Relaxed point defects in SrNa2I4 (Cmmm)

Each is one defect in a periodic cell, named by the atoms that it adds and removes. Nearby atoms may have rearranged, and its site needn't be the most stable one. Unless it was free, the lattice is the bulk crystal's, which may come from another functional.

I in place of one Sr atom (I33Na16Sr7, charge +3), relaxed in r2SCAN+rVV10:
56
Lattice="-8.9653 0 9.2683 -8.9653 0 -9.2683 0 -12.9032 0" pbc="T T T"
I -8.961 -3.006 -9.263
I -11.114 -6.434 -7.003
I -6.823 -6.439 -7.003
I -8.967 -9.673 -4.747
I -8.965 -3.22 -4.745
I -4.498 -9.784 -4.642
Sr -4.49 -6.455 -4.637
Sr -8.968 -12.897 -4.538
Na -15.576 -9.543 -2.414
Na -2.355 -9.542 -2.415
Na -15.59 -3.383 -2.409
Na -2.336 -3.382 -2.41
I -11.33 -12.9 -2.342
I -6.61 -12.898 -2.342
Na -11.182 -9.633 -2.296
Na -6.752 -9.632 -2.289
I -11.142 -6.446 -2.346
I -6.79 -6.447 -2.347
Na -11.185 -3.263 -2.298
Na -6.745 -3.259 -2.299
I -15.717 -0.006 -2.063
I -2.195 -0.005 -2.064
Sr -8.967 -12.9 -0.005
I -13.51 -9.739 -0.001
I -4.421 -9.74 -0.003
I -8.968 -9.642 0
Sr -13.388 -6.452 -0.002
Sr -4.545 -6.451 -0.003
I -8.965 -3.255 -0.01
I -13.511 -3.165 -0.002
I -4.418 -3.162 -0.006
I -15.731 -12.898 2.057
I -2.191 -12.898 2.056
Na -11.183 -9.638 2.296
Na -6.751 -9.632 2.291
I -11.142 -6.456 2.348
I -6.791 -6.452 2.344
Na -11.176 -3.275 2.289
Na -6.753 -3.274 2.288
I -11.32 -0.005 2.338
I -6.604 -0.002 2.328
Na -15.604 -9.522 2.391
Na -2.335 -9.519 2.389
Na -15.578 -3.36 2.411
Na -2.351 -3.352 2.408
Sr -8.958 -0.004 4.53
I -4.476 -9.775 4.622
Sr -4.484 -6.448 4.631
I -13.442 -3.127 4.634
I -4.489 -3.118 4.634
I -8.965 -9.678 4.741
I -8.964 -3.23 4.74
I -11.12 -6.466 6.988
I -6.821 -6.464 6.998
I -8.963 -9.899 9.246
I -8.96 0.001 9.262

I in place of one Sr atom (I33Na16Sr7, charge -1), loosely relaxed in r2SCAN+rVV10:
56
Lattice="-8.9653 0 9.2683 -8.9653 0 -9.2683 0 -12.9032 0" pbc="T T T"
Na -11.082 -9.672 -7.018
Na -11.075 -3.27 -7.013
I -11.157 -6.474 -6.891
I -6.761 -6.465 -6.923
I -11.45 -0.017 -6.363
Sr -8.684 -0.007 -4.664
I -4.482 -9.696 -4.629
I -8.913 -9.642 -4.62
Sr -4.496 -6.456 -4.646
I -8.912 -3.279 -4.613
I -4.48 -3.215 -4.613
Na -11.187 -9.681 -2.367
Na -11.185 -3.228 -2.363
I -11.151 -0.006 -2.403
Na -6.716 -9.667 -2.319
I -11.146 -6.456 -2.313
I -6.751 -6.453 -2.283
Na -6.707 -3.247 -2.303
Na -15.735 -9.791 -2.189
Na -15.741 -3.121 -2.186
I -15.603 -0.007 -2.216
I -6.608 -0.003 -2.202
I -13.36 -9.73 -0.003
I -8.967 -9.642 -0.002
I -4.523 -9.645 -0.009
I -17.924 -9.433 -0.003
Sr -13.483 -6.46 0.002
Sr -4.408 -6.449 -0.001
I -17.923 -3.52 0.004
I -8.966 -3.265 0.007
I -4.503 -3.25 0.005
I -13.363 -3.193 0.001
Sr -9.001 -0.004 -0.001
I -2.253 -0.029 -0.002
Na -15.734 -9.793 2.187
Na -15.738 -3.124 2.187
I -15.585 -0.011 2.22
I -6.611 -0.002 2.202
Na -6.71 -9.664 2.304
I -11.151 -6.453 2.314
I -6.75 -6.453 2.281
Na -6.708 -3.247 2.313
Na -11.187 -9.679 2.365
Na -11.2 -3.226 2.375
I -11.15 -0.002 2.402
I -4.481 -9.702 4.623
I -8.908 -9.634 4.611
Sr -4.5 -6.463 4.647
I -8.916 -3.268 4.617
I -4.479 -3.223 4.626
Sr -8.682 0 4.662
I -11.446 -12.892 6.363
I -11.154 -6.463 6.892
I -6.764 -6.467 6.925
Na -11.084 -9.663 7.008
Na -11.076 -3.241 7.025

I in place of one Sr atom (I33Na16Sr7, charge -3), relaxed in r2SCAN+rVV10:
56
Lattice="-8.9653 0 9.2683 -8.9653 0 -9.2683 0 -12.9032 0" pbc="T T T"
I -8.953 -0.07 -8.201
I -11.134 -6.294 -6.936
I -6.802 -6.328 -6.932
I -12.031 -0.049 -5.998
I -5.884 -0.029 -5.989
I -8.964 -9.649 -4.779
Sr -8.959 -0.004 -4.847
Sr -13.39 -6.452 -4.685
Sr -4.543 -6.445 -4.683
I -8.961 -3.258 -4.692
Na -6.732 -9.725 -2.457
I -15.528 -12.881 -2.404
I -2.394 -12.866 -2.398
Na -11.186 -9.722 -2.447
Na -11.224 -3.169 -2.419
Na -6.717 -3.173 -2.403
I -11.183 -6.451 -2.26
I -6.754 -6.452 -2.261
I -11.189 -12.893 -2.222
I -6.733 -12.896 -2.216
I -13.425 -9.707 -0.03
I -4.498 -9.706 -0.031
I -8.96 -9.618 -0.026
Sr -13.606 -6.435 -0.013
Sr -4.335 -6.434 -0.014
I -8.97 -3.281 -0.01
I -13.415 -3.164 -0.029
I -4.529 -3.165 -0.015
Sr -8.963 0.001 0.044
Na -1.962 -10.588 1.722
Na -15.966 -10.556 1.752
Na -1.989 -2.611 1.925
Na -15.959 -2.533 1.874
I -6.736 -6.455 2.237
I -11.2 -6.449 2.235
Na -11.267 -9.682 2.314
Na -6.66 -9.69 2.312
Na -11.269 -3.213 2.327
Na -6.688 -3.217 2.34
I -11.17 -12.894 2.36
I -6.753 -12.9 2.361
I -8.961 -9.611 4.524
I -8.976 -3.264 4.544
I -13.351 -9.63 4.702
I -4.566 -9.638 4.698
I -13.331 -3.261 4.744
I -4.605 -3.267 4.734
Sr -8.962 -12.889 4.795
I -11.172 -6.448 6.826
I -6.765 -6.449 6.818
Na -11.117 -9.736 6.955
Na -6.806 -9.745 6.956
Na -11.126 -3.092 6.995
Na -6.822 -3.11 6.979
I -8.962 -9.109 9.104
I -8.967 -3.795 9.066

I in place of one Sr atom (I33Na16Sr7, charge +2, atomic moments summing to 0.7 μB), relaxed in r2SCAN+rVV10:
56
Lattice="-8.9653 0 9.2683 -8.9653 0 -9.2683 0 -12.9032 0" pbc="T T T"
I -11.151 -6.458 -7.001
I -6.787 -6.459 -6.991
I -8.962 -9.668 -4.738
I -8.961 -3.248 -4.731
Sr -9.067 -0.007 -4.611
I -15.422 -12.899 -2.395
I -6.686 -12.9 -2.396
Na -15.584 -9.642 -2.375
Na -2.327 -9.565 -2.382
I -11.135 -6.449 -2.357
I -6.789 -6.45 -2.359
Na -15.584 -3.258 -2.377
Na -2.329 -3.335 -2.382
I -11.306 -12.899 -2.289
Na -11.187 -9.653 -2.318
Na -6.756 -9.658 -2.322
Na -11.193 -3.243 -2.309
Na -6.755 -3.241 -2.311
I -2.161 -12.898 -2.034
Sr -8.966 -12.891 -0.004
I -13.47 -9.724 0.014
I -4.457 -9.723 -0.026
I -8.965 -9.631 -0.005
Sr -13.378 -6.455 -0.009
Sr -4.556 -6.452 0.001
I -8.966 -3.253 -0.009
I -13.479 -3.182 0.018
I -4.457 -3.183 -0.023
I -0.004 -2.968 -0.002
I -15.765 -0.007 2.026
I -6.62 -12.896 2.279
Na -11.175 -9.657 2.306
Na -6.743 -9.649 2.302
I -11.14 -6.446 2.343
I -6.804 -6.447 2.338
Na -11.177 -3.237 2.299
Na -6.744 -3.241 2.298
I -11.245 -12.9 2.393
Na -2.355 -9.652 2.37
Na -15.594 -9.569 2.377
Na -15.601 -3.346 2.38
Na -2.35 -3.268 2.369
I -2.503 -0.01 2.392
Sr -8.858 -12.9 4.603
I -13.442 -9.755 4.635
I -4.486 -9.721 4.632
Sr -13.441 -6.451 4.633
Sr -4.494 -6.45 4.629
I -4.485 -3.18 4.628
I -13.447 -3.148 4.629
I -8.971 -9.656 4.725
I -8.972 -3.241 4.722
I -11.136 -6.45 6.999
I -6.789 -6.454 7.003
I -8.964 -12.902 9.266
I -8.963 -9.929 9.264

I in place of one Sr atom (I33Na16Sr7, charge -2, atomic moments summing to 0.7 μB), relaxed in r2SCAN+rVV10:
56
Lattice="-8.9653 0 9.2683 -8.9653 0 -9.2683 0 -12.9032 0" pbc="T T T"
I -8.947 -12.838 -8.089
I -11.147 -6.442 -6.956
I -6.79 -6.437 -6.956
Sr -8.967 -0.017 -4.856
I -8.966 -9.645 -4.719
I -8.965 -3.28 -4.691
I -4.454 -3.223 -4.603
Na -11.213 -9.711 -2.399
Na -6.717 -9.712 -2.402
Na -11.217 -3.204 -2.375
Na -6.719 -3.209 -2.376
I -11.213 -0.003 -2.355
I -6.715 -0.005 -2.357
I -15.56 -12.889 -2.332
I -2.358 -12.873 -2.325
I -11.154 -6.46 -2.301
I -6.782 -6.46 -2.304
I -8.965 -9.623 -0.052
Sr -8.963 -12.897 -0.04
I -13.416 -9.721 -0.028
I -4.512 -9.723 -0.035
Sr -13.537 -6.451 -0.036
Sr -4.399 -6.455 -0.038
I -8.966 -3.268 -0.033
I -13.409 -3.181 -0.011
I -4.53 -3.187 -0.015
Na -15.872 -9.989 2.044
Na -2.056 -10.003 2.038
Na -2.121 -3.06 2.118
Na -15.827 -3.032 2.107
I -6.752 -6.447 2.248
I -11.148 -12.889 2.341
I -6.779 -12.893 2.338
Na -11.216 -9.678 2.31
Na -6.707 -9.683 2.3
I -11.182 -6.442 2.251
Na -11.221 -3.193 2.334
Na -6.713 -3.2 2.334
I -2.955 -0.051 2.807
I -14.966 -0.037 2.814
I -13.427 -9.675 4.622
I -4.504 -9.683 4.622
I -8.963 -9.603 4.557
Sr -13.485 -6.45 4.59
Sr -4.45 -6.458 4.59
I -8.967 -3.261 4.589
I -4.515 -3.232 4.663
Sr -8.962 -12.883 4.816
I -11.181 -6.431 6.842
I -6.752 -6.436 6.841
Na -6.793 -9.762 6.968
Na -11.131 -9.746 6.964
Na -11.139 -3.092 7.01
Na -6.799 -3.108 7.014
I -8.964 -9.129 9.111
I -8.973 -3.689 9.154

Na in place of one I atom (I31Na17Sr8, charge +2), relaxed in r2SCAN+rVV10:
56
Lattice="-8.9653 0 9.2683 -8.9653 0 -9.2683 0 -12.9032 0" pbc="T T T"
I -8.96 -9.671 -4.793
I -8.966 -3.329 -4.693
I -13.43 -9.764 -4.64
Sr -4.488 -6.487 -4.639
I -4.485 -3.242 -4.638
Sr -8.977 -0.052 -4.63
Na -15.485 -9.835 -2.471
Na -2.407 -9.804 -2.473
I -11.123 -6.506 -2.383
I -6.806 -6.505 -2.386
Na -15.627 -3.26 -2.376
Na -2.31 -3.26 -2.377
Na -11.143 -9.728 -2.32
Na -6.748 -9.727 -2.326
I -2.192 -6.578 -2.261
Na -11.198 -3.233 -2.31
Na -6.735 -3.23 -2.311
I -15.678 -0.028 -2.252
I -11.273 -0.014 -2.334
I -6.672 -0.013 -2.333
I -2.284 -0.021 -2.259
I -13.531 -9.772 -0.003
I -4.367 -9.766 -0.009
I -8.951 -9.648 0
Sr -13.307 -6.508 -0.003
Sr -4.629 -6.505 -0.003
Na -0.007 -6.452 -0.009
I -13.488 -3.257 -0.001
I -8.966 -3.293 -0.004
I -4.444 -3.259 0
Sr -0.022 -0.254 0
Sr -8.973 -0.022 -0.002
I -15.682 -0.022 2.248
Na -11.151 -9.723 2.308
Na -6.735 -9.732 2.312
I -15.748 -6.583 2.253
I -2.189 -6.582 2.255
Na -11.192 -3.234 2.305
Na -6.74 -3.234 2.307
I -11.278 -0.011 2.326
I -6.666 -0.017 2.33
I -2.285 -0.036 2.257
I -11.125 -6.505 2.384
I -6.809 -6.511 2.376
Na -2.299 -3.268 2.371
Na -15.631 -3.246 2.371
Na -15.499 -9.818 2.456
Na -2.41 -9.822 2.456
I -13.436 -9.751 4.628
Sr -4.487 -6.494 4.633
I -4.485 -3.241 4.631
Sr -8.978 -0.048 4.624
I -8.968 -3.325 4.69
I -8.954 -9.674 4.782
I -6.781 -6.593 7.01
I -8.966 -3.428 9.26

Na in place of one I atom (I31Na17Sr8, charge -2), relaxed in r2SCAN+rVV10:
56
Lattice="-8.9653 0 9.2683 -8.9653 0 -9.2683 0 -12.9032 0" pbc="T T T"
I -8.968 -3.089 -9.253
Na -11.178 -3.258 -6.975
Na -6.758 -3.261 -6.978
Na -7.063 -9.851 -6.905
Na -10.871 -9.847 -6.906
I -11.137 -6.457 -6.944
I -6.796 -6.459 -6.945
Sr -8.966 -12.809 -4.766
I -13.444 -3.26 -4.624
I -4.488 -3.253 -4.627
I -8.966 -3.244 -4.601
I -8.968 -9.594 -4.221
I -11.172 -6.45 -2.303
I -6.757 -6.446 -2.305
Na -11.214 -3.228 -2.32
Na -6.717 -3.226 -2.321
I -15.483 -0.244 -2.308
I -2.444 -0.238 -2.309
I -11.228 -0.051 -2.32
I -6.704 -0.051 -2.32
Na -11.324 -9.74 -2.221
Na -6.613 -9.737 -2.225
Sr -8.962 -12.896 0.029
I -13.558 -9.731 -0.015
I -4.372 -9.725 -0.023
I -8.966 -9.648 -0.034
Sr -13.469 -6.483 0.005
Sr -4.463 -6.478 0.002
I -8.966 -3.265 0.017
I -13.423 -3.237 0.006
I -4.516 -3.236 0.005
Na -11.325 -9.73 2.191
Na -6.6 -9.73 2.184
I -11.175 -6.437 2.289
I -6.75 -6.436 2.289
I -15.564 -0.16 2.309
I -2.367 -0.158 2.303
Na -11.219 -3.197 2.354
Na -6.716 -3.199 2.358
I -11.225 -0.015 2.365
I -6.699 -0.015 2.364
I -8.961 -9.504 4.11
I -13.461 -9.746 4.612
I -4.468 -9.741 4.611
Sr -13.443 -6.502 4.623
Sr -4.481 -6.504 4.625
I -8.967 -3.191 4.62
Sr -8.96 -12.692 4.869
Na -10.828 -9.91 6.845
Na -7.08 -9.905 6.829
I -6.798 -6.476 6.948
I -11.13 -6.468 6.952
Na -11.153 -3.284 6.977
Na -6.785 -3.294 6.974
Sr -8.96 -12.359 9.183
Na -8.963 -8.39 9.251

Na in place of one I atom (I31Na17Sr8, charge -4, atomic moments summing to 0.5 μB), relaxed in r2SCAN+rVV10:
56
Lattice="-8.9653 0 9.2683 -8.9653 0 -9.2683 0 -12.9032 0" pbc="T T T"
I -8.988 -2.914 -9.238
I -6.908 -6.379 -6.957
I -11.203 -6.275 -6.572
Sr -8.976 -12.875 -4.733
Sr -4.587 -6.438 -4.712
I -4.476 -9.688 -4.604
I -13.475 -3.308 -4.571
I -8.95 -3.246 -4.568
I -4.544 -3.177 -4.634
I -9.028 -9.644 -4.527
Sr -13.629 -6.713 -4.348
Na -6.821 -9.674 -2.424
Na -11.484 -9.61 -2.43
Na -11.251 -3.283 -2.281
Na -6.707 -3.288 -2.255
Na -2.208 -3.218 -2.28
I -2.468 -0.18 -2.279
I -15.367 -0.059 -2.294
I -11.224 -0.08 -2.337
I -6.767 -0.094 -2.312
I -6.64 -6.472 -2.188
I -11.102 -6.385 -2.229
Na -15.683 -3.042 -2.232
Na -15.525 -9.753 -2.114
Na -2.145 -9.815 -1.993
Sr -13.768 -6.959 -0.254
I -4.851 -10.014 -0.15
I -8.991 -9.588 -0.09
I -13.445 -3.435 0.031
I -4.464 -3.423 0.022
I -8.962 -3.214 0.041
Sr -9.022 -12.824 0.066
Sr -4.068 -6.831 0.057
I -13.008 -10.13 0.277
Na -2.034 -9.678 1.892
Na -15.705 -9.795 1.977
Na -6.747 -9.675 2.199
I -11.34 -6.451 2.174
I -6.629 -6.479 2.241
Na -15.722 -3.227 2.241
Na -11.239 -3.262 2.345
Na -2.259 -3.202 2.334
I -2.29 -0.103 2.275
Na -6.685 -3.282 2.364
I -15.565 -0.13 2.35
I -6.753 -0.049 2.384
Na -11.065 -9.574 2.469
I -11.156 -0.052 2.511
I -4.323 -9.864 4.166
I -8.806 -9.428 4.433
I -8.986 -3.071 4.606
Sr -8.927 -12.628 4.962
I -11.144 -6.295 6.684
I -7.161 -5.98 6.912
Na -8.864 -8.207 9.081
Sr -8.914 -12.263 9.17

Na in place of one I atom (I31Na17Sr8, charge +1, atomic moments summing to 0.1 μB), relaxed in r2SCAN+rVV10:
56
Lattice="-8.9653 0 9.2683 -8.9653 0 -9.2683 0 -12.9032 0" pbc="T T T"
I -8.957 -9.68 -4.686
I -8.967 -3.337 -4.672
Sr -8.972 -0.062 -4.642
I -11.111 -6.502 -2.378
I -6.813 -6.502 -2.378
Na -15.647 -9.826 -2.329
Na -2.256 -9.807 -2.326
Na -11.178 -9.737 -2.344
Na -6.736 -9.74 -2.328
I -15.728 -6.542 -2.266
I -2.202 -6.534 -2.266
Na -15.656 -3.245 -2.341
Na -11.193 -3.248 -2.323
Na -6.738 -3.245 -2.321
Na -2.279 -3.232 -2.344
I -15.639 -0.076 -2.305
I -2.311 -0.061 -2.309
I -11.268 -0.041 -2.329
I -6.676 -0.042 -2.328
Sr -0.011 -12.844 -0.003
I -13.445 -9.764 -0.006
I -4.466 -9.766 -0.007
I -8.964 -9.66 -0.003
Sr -13.3 -6.507 -0.003
Sr -4.629 -6.507 -0.004
I -13.453 -3.253 -0.002
I -8.967 -3.309 -0.004
I -4.48 -3.255 -0.003
I -0.005 -3.336 -0.001
Sr -8.972 -0.037 -0.004
Na -15.653 -9.818 2.315
Na -2.253 -9.816 2.308
Na -11.183 -9.736 2.337
Na -6.731 -9.736 2.321
I -15.729 -6.537 2.261
I -2.202 -6.537 2.259
Na -15.657 -3.237 2.341
Na -11.196 -3.24 2.314
Na -6.738 -3.248 2.316
Na -2.276 -3.246 2.338
I -15.637 -0.07 2.295
I -2.312 -0.073 2.3
I -11.262 -0.036 2.324
I -6.677 -0.042 2.321
I -11.113 -6.5 2.373
I -6.819 -6.501 2.37
I -13.445 -9.765 4.633
I -4.473 -9.77 4.625
Sr -13.447 -6.512 4.631
Sr -4.483 -6.516 4.63
I -4.484 -3.252 4.633
I -13.448 -3.248 4.632
Sr -8.971 -0.06 4.632
I -8.956 -9.683 4.681
I -8.967 -3.334 4.667
Na -8.966 -6.618 9.265

Na in place of one I atom (I31Na17Sr8, charge -1, atomic moments summing to 0.2 μB), loosely relaxed in r2SCAN+rVV10:
56
Lattice="-8.9653 0 9.2683 -8.9653 0 -9.2683 0 -12.9032 0" pbc="T T T"
I -8.966 -3.047 -9.259
I -11.131 -6.455 -6.951
I -6.802 -6.454 -6.95
Na -11.174 -3.216 -6.982
Na -6.757 -3.215 -6.983
Na -11.003 -9.798 -6.921
Na -6.926 -9.798 -6.922
Sr -8.966 -0.008 -4.669
I -8.967 -3.3 -4.61
I -13.444 -3.248 -4.634
I -4.486 -3.246 -4.634
I -8.965 -9.661 -4.379
Na -11.274 -9.75 -2.259
Na -6.655 -9.75 -2.258
I -11.175 -6.493 -2.313
I -6.753 -6.492 -2.312
Na -11.213 -3.272 -2.31
Na -6.718 -3.271 -2.311
I -15.517 -0.147 -2.331
I -11.251 -0.072 -2.302
I -6.681 -0.072 -2.303
I -2.411 -0.144 -2.331
I -13.513 -9.749 -0.015
I -8.965 -9.67 -0.031
I -4.416 -9.745 -0.015
Sr -13.466 -6.495 -0.003
Sr -4.466 -6.493 -0.004
I -8.965 -3.302 0.006
I -13.442 -3.238 0.001
I -4.489 -3.238 0.003
Sr -8.963 -0.029 0.026
Na -11.278 -9.733 2.228
Na -6.648 -9.733 2.227
I -11.169 -6.465 2.292
I -6.762 -6.465 2.29
Na -11.211 -3.23 2.325
Na -6.72 -3.23 2.326
I -15.619 -0.072 2.334
I -2.31 -0.072 2.333
I -11.246 -0.04 2.345
I -6.677 -0.039 2.343
I -8.964 -9.559 4.276
I -13.447 -9.747 4.624
I -4.483 -9.745 4.626
Sr -13.437 -6.503 4.628
Sr -4.494 -6.503 4.627
I -8.965 -3.233 4.614
Sr -8.961 -12.791 4.772
Na -10.961 -9.854 6.881
Na -6.968 -9.854 6.881
I -11.115 -6.467 6.954
I -6.816 -6.475 6.955
Na -11.162 -3.235 6.976
Na -6.77 -3.245 6.974
Sr -8.963 -12.345 9.193
Na -8.96 -8.227 9.264

Na in place of one I atom (I31Na17Sr8, charge -3, atomic moments summing to 0.2 μB), relaxed in r2SCAN+rVV10:
56
Lattice="-8.9653 0 9.2683 -8.9653 0 -9.2683 0 -12.9032 0" pbc="T T T"
I -8.974 -2.966 -9.253
I -11.055 -6.261 -6.769
I -6.9 -6.29 -6.807
Sr -8.967 -0.011 -4.696
I -8.966 -9.666 -4.598
I -13.444 -3.182 -4.625
I -4.514 -3.178 -4.632
I -8.973 -3.276 -4.549
Na -11.171 -9.727 -2.426
Na -6.756 -9.675 -2.422
Na -11.249 -3.329 -2.274
Na -6.685 -3.277 -2.275
Na -15.716 -3.183 -2.265
Na -2.206 -3.172 -2.27
I -11.228 -0.104 -2.339
I -6.728 -0.072 -2.325
I -11.321 -6.521 -2.224
I -6.629 -6.489 -2.206
I -15.456 -0.159 -2.221
I -2.444 -0.15 -2.247
Na -15.763 -9.848 -2.059
Na -2.116 -9.827 -2.055
I -8.956 -9.588 -0.089
I -13.014 -10.033 -0.004
I -4.869 -10.009 -0.042
Na -17.891 -8.213 -0.018
Sr -13.816 -6.853 -0.019
Sr -4.1 -6.832 -0.009
I -13.462 -3.446 0.023
I -4.468 -3.436 0.02
I -8.973 -3.233 0.017
Sr -8.981 -12.837 0.051
Na -15.657 -9.788 1.977
Na -2.217 -9.74 1.99
I -11.313 -6.462 2.176
I -6.629 -6.477 2.169
Na -6.778 -9.678 2.29
Na -11.127 -9.638 2.326
Na -6.728 -3.274 2.326
Na -15.726 -3.169 2.27
Na -11.233 -3.242 2.341
Na -2.235 -3.136 2.291
I -15.643 -0.071 2.289
I -2.295 -0.036 2.295
I -6.746 -0.038 2.443
I -11.176 -0.027 2.457
I -8.939 -9.443 4.392
I -13.436 -9.677 4.601
I -4.505 -9.678 4.613
Sr -13.452 -6.427 4.617
Sr -4.521 -6.43 4.626
I -8.97 -3.113 4.624
Sr -8.944 -12.659 4.94
I -11.039 -6.277 6.77
I -6.92 -6.278 6.789
Sr -8.961 -12.224 9.192

Sr in place of one I atom (I31Na16Sr9, charge +1), relaxed in r2SCAN+rVV10:
56
Lattice="-8.9653 0 9.2683 -8.9653 0 -9.2683 0 -12.9032 0" pbc="T T T"
I -6.823 -6.452 -6.977
Na -6.99 -9.615 -6.913
I -11.169 -6.451 -6.924
Na -6.989 -3.289 -6.915
I -11.368 -0.001 -6.77
Sr -8.688 -0.001 -4.865
Sr -4.528 -6.449 -4.651
I -13.494 -9.726 -4.554
I -9.005 -9.635 -4.579
Sr -13.46 -6.452 -4.61
I -9.007 -3.272 -4.582
I -13.494 -3.177 -4.554
Na -2.313 -9.682 -2.379
Na -2.316 -3.219 -2.379
I -6.543 -0.001 -2.399
Na -11.177 -9.702 -2.339
Na -6.717 -9.669 -2.325
I -11.179 -6.453 -2.259
I -6.794 -6.452 -2.319
Na -11.174 -3.209 -2.341
Na -6.718 -3.236 -2.326
I -11.168 -0.005 -2.31
I -15.575 0.001 -2.089
I -0.095 -9.627 -0.052
I -0.095 -3.278 -0.055
Sr -8.799 -0.001 -0.086
I -4.494 -9.725 -0.011
I -8.969 -9.646 0.013
Sr -4.477 -6.451 -0.003
Sr -13.458 -6.449 0.037
I -8.967 -3.257 0.014
I -4.495 -3.179 -0.01
I -13.449 -9.747 0.058
I -13.446 -3.151 0.052
Sr -0.212 -0.002 0.152
Sr -14.091 -12.902 0.967
I -11.101 -12.901 2.349
Na -6.706 -9.664 2.308
I -6.782 -6.452 2.329
I -11.144 -6.449 2.319
Na -6.707 -3.239 2.311
I -6.627 0 2.341
Na -2.287 -9.678 2.357
Na -11.072 -9.575 2.382
Na -11.077 -3.32 2.377
Na -2.287 -3.225 2.356
I -13.478 -9.746 4.508
I -13.482 -3.152 4.507
Sr -8.818 -12.902 4.733
I -8.939 -9.65 4.661
I -8.943 -3.251 4.659
I -11.237 -12.9 6.886
I -11.184 -6.451 6.898
Na -6.796 -9.602 6.968
I -6.786 -6.449 7.011
Na -6.799 -3.296 6.963

Sr in place of one I atom (I31Na16Sr9, charge +3), relaxed in r2SCAN+rVV10:
56
Lattice="-8.9653 0 9.2683 -8.9653 0 -9.2683 0 -12.9032 0" pbc="T T T"
Na -6.849 -9.401 -7.07
Na -6.893 -3.508 -7.061
I -6.813 -6.456 -6.913
I -8.979 -9.823 -4.795
I -9.005 -3.094 -4.781
Sr -4.454 -12.901 -4.593
Sr -9.835 -0.003 -4.5
I -6.975 -0.005 -2.652
I -6.819 -6.456 -2.448
Na -11.3 -9.583 -2.283
Na -6.889 -9.554 -2.338
I -11.173 -6.434 -2.334
Na -6.904 -3.357 -2.341
Na -11.321 -3.283 -2.272
I -15.556 0.001 -2.221
I -11.56 -12.894 -1.912
I -4.522 -9.74 -0.203
I -4.531 -3.162 -0.206
I -8.977 -9.66 -0.057
Sr -4.544 -6.451 -0.062
I -8.99 -3.242 -0.059
Sr -13.484 -6.444 -0.027
Sr -8.93 0.001 -0.002
I -13.512 -9.741 0.102
I -13.538 -3.15 0.114
I -2.432 -0.002 2.015
Na -11.094 -9.556 2.201
Na -2.351 -9.618 2.194
I -2.218 -6.451 2.236
Na -11.107 -3.341 2.209
Na -6.71 -3.277 2.246
Na -2.36 -3.283 2.193
I -6.552 -0.002 2.164
Na -6.69 -9.632 2.26
I -6.814 -6.455 2.271
I -11.159 -6.445 2.292
I -11.231 0.001 2.359
I -13.514 -9.736 4.533
I -13.539 -3.163 4.534
Sr -8.662 -12.901 4.581
I -4.455 -9.761 4.602
I -8.983 -9.675 4.595
Sr -13.422 -6.45 4.602
Sr -4.501 -6.45 4.587
I -8.991 -3.224 4.592
I -4.472 -3.141 4.6
I -11.18 -12.898 6.87
Na -6.69 -9.626 6.902
I -6.804 -6.452 6.93
I -11.149 -6.445 6.899
Na -6.706 -3.277 6.892
Na -11.094 -9.526 6.978
Na -11.115 -3.364 6.962
I -8.965 -3.212 9.24
Sr -8.976 0.001 9.175
I -8.948 -9.69 9.25

Sr in place of one I atom (I31Na16Sr9, charge -1), loosely relaxed in r2SCAN+rVV10:
56
Lattice="-8.9653 0 9.2683 -8.9653 0 -9.2683 0 -12.9032 0" pbc="T T T"
I -8.962 -3.141 -9.26
I -11.158 -6.438 -6.981
I -6.768 -6.449 -6.968
Na -6.759 -3.202 -6.989
Na -10.849 -9.863 -6.782
Na -7.065 -9.867 -6.773
Sr -8.964 -12.902 -4.685
I -13.446 -3.265 -4.631
I -8.967 -3.307 -4.622
I -4.483 -3.27 -4.631
I -8.965 -9.682 -4.172
I -6.78 -6.493 -2.352
I -11.151 -6.494 -2.347
Na -11.206 -3.276 -2.319
Na -6.727 -3.276 -2.322
Na -2.203 -3.209 -2.277
I -15.544 -0.154 -2.314
I -2.384 -0.154 -2.305
I -11.259 -0.108 -2.3
I -6.667 -0.108 -2.299
Na -11.356 -9.809 -2.194
Na -6.574 -9.807 -2.191
I -13.645 -9.682 -0.009
I -8.966 -9.683 -0.029
I -4.287 -9.681 -0.012
Sr -13.363 -6.461 -0.004
Sr -4.574 -6.457 -0.004
I -8.967 -3.323 0.01
I -13.425 -3.231 0.003
I -4.517 -3.222 0.004
Sr -8.965 -0.039 0.021
Na -11.354 -9.787 2.164
Na -6.577 -9.786 2.164
I -11.152 -6.467 2.329
I -6.784 -6.465 2.331
Na -11.204 -3.232 2.333
Na -6.733 -3.228 2.339
Na -2.208 -3.193 2.274
I -15.602 -0.12 2.321
I -11.26 -0.069 2.337
I -6.67 -0.065 2.339
I -2.323 -0.116 2.318
I -8.966 -9.595 4.094
I -13.449 -9.746 4.622
I -4.479 -9.746 4.62
Sr -13.448 -6.515 4.624
Sr -4.476 -6.514 4.619
I -8.966 -3.245 4.63
Sr -8.965 -12.797 4.759
Na -10.839 -9.899 6.732
Na -7.08 -9.897 6.721
I -11.158 -6.43 6.962
I -6.772 -6.434 6.956
Na -6.762 -3.21 6.989
Sr -8.958 -12.18 9.231
Sr -8.963 -7.844 9.258
